Relaxed crystal structures

Au4InSb3 (Cmmm), relaxed in r2SCAN+rVV10:
{"group": "Cmmm", "cell": {"a": 7.881, "b": 11.333, "c": 4.059}, "sites": [["Au", "4g", 0.251, 0, 0], ["Au", "4j", 0, 0.2495, 0.5], ["In", "2c", 0.5, 0, 0.5], ["Sb", "2d", 0, 0, 0.5], ["Sb", "4e", 0.25, 0.25, 0]]}

Au4InSb3 (P-6m2), relaxed in r2SCAN+rVV10:
{"group": "P-6m2", "cell": {"a": 4.371, "c": 11.114}, "sites": [["Au", "2g", 0, 0, 0.1231], ["Au", "2g", 0, 0, 0.3739], ["In", "1c", "1/3", "2/3", 0], ["Sb", "1d", "1/3", "2/3", 0.5], ["Sb", "2i", "2/3", "1/3", 0.249]]}

Ni3Si (Pm-3m), relaxed in r2SCAN+rVV10:
{"group": "Pm-3m", "cell": {"a": 3.456}, "sites": [["Ni", "3c", 0, 0.5, 0.5], ["Si", "1a", 0, 0, 0]]}

TbCu2In (Fm-3m), relaxed in r2SCAN+rVV10:
{"group": "Fm-3m", "cell": {"a": 6.559}, "sites": [["Tb", "4a", 0, 0, 0], ["Cu", "8c", 0.25, 0.25, 0.25], ["In", "4b", 0.5, 0.5, 0.5]]}

TbCu2In (Fm-3m), relaxed in PBEsol:
{"group": "Fm-3m", "cell": {"a": 6.54}, "sites": [["Tb", "4a", 0, 0, 0], ["Cu", "8c", 0.25, 0.25, 0.25], ["In", "4b", 0.5, 0.5, 0.5]]}

CaCuAl4 (Cmcm), relaxed in r2SCAN+rVV10:
{"group": "Cmcm", "cell": {"a": 4.082, "b": 15.408, "c": 6.776}, "sites": [["Ca", "4c", 0, 0.38, 0.25], ["Cu", "4c", 0, 0.7289, 0.25], ["Al", "4a", 0, 0, 0], ["Al", "4c", 0, 0.5734, 0.25], ["Al", "8f", 0, 0.1849, 0.0555]]}

Ho2Mg (Cmcm), relaxed in r2SCAN+rVV10:
{"group": "Cmcm", "cell": {"a": 3.659, "b": 16.968, "c": 5.381}, "sites": [["Ho", "4c", 0, 0.0918, 0.25], ["Ho", "4c", 0, 0.7726, 0.25], ["Mg", "4c", 0, 0.433, 0.25]]}

Ho2Mg (I4/mmm), relaxed in r2SCAN+rVV10:
{"group": "I4/mmm", "cell": {"a": 3.592, "c": 13.178}, "sites": [["Mg", "2a", 0, 0, 0], ["Ho", "4e", 0, 0, 0.3396]]}
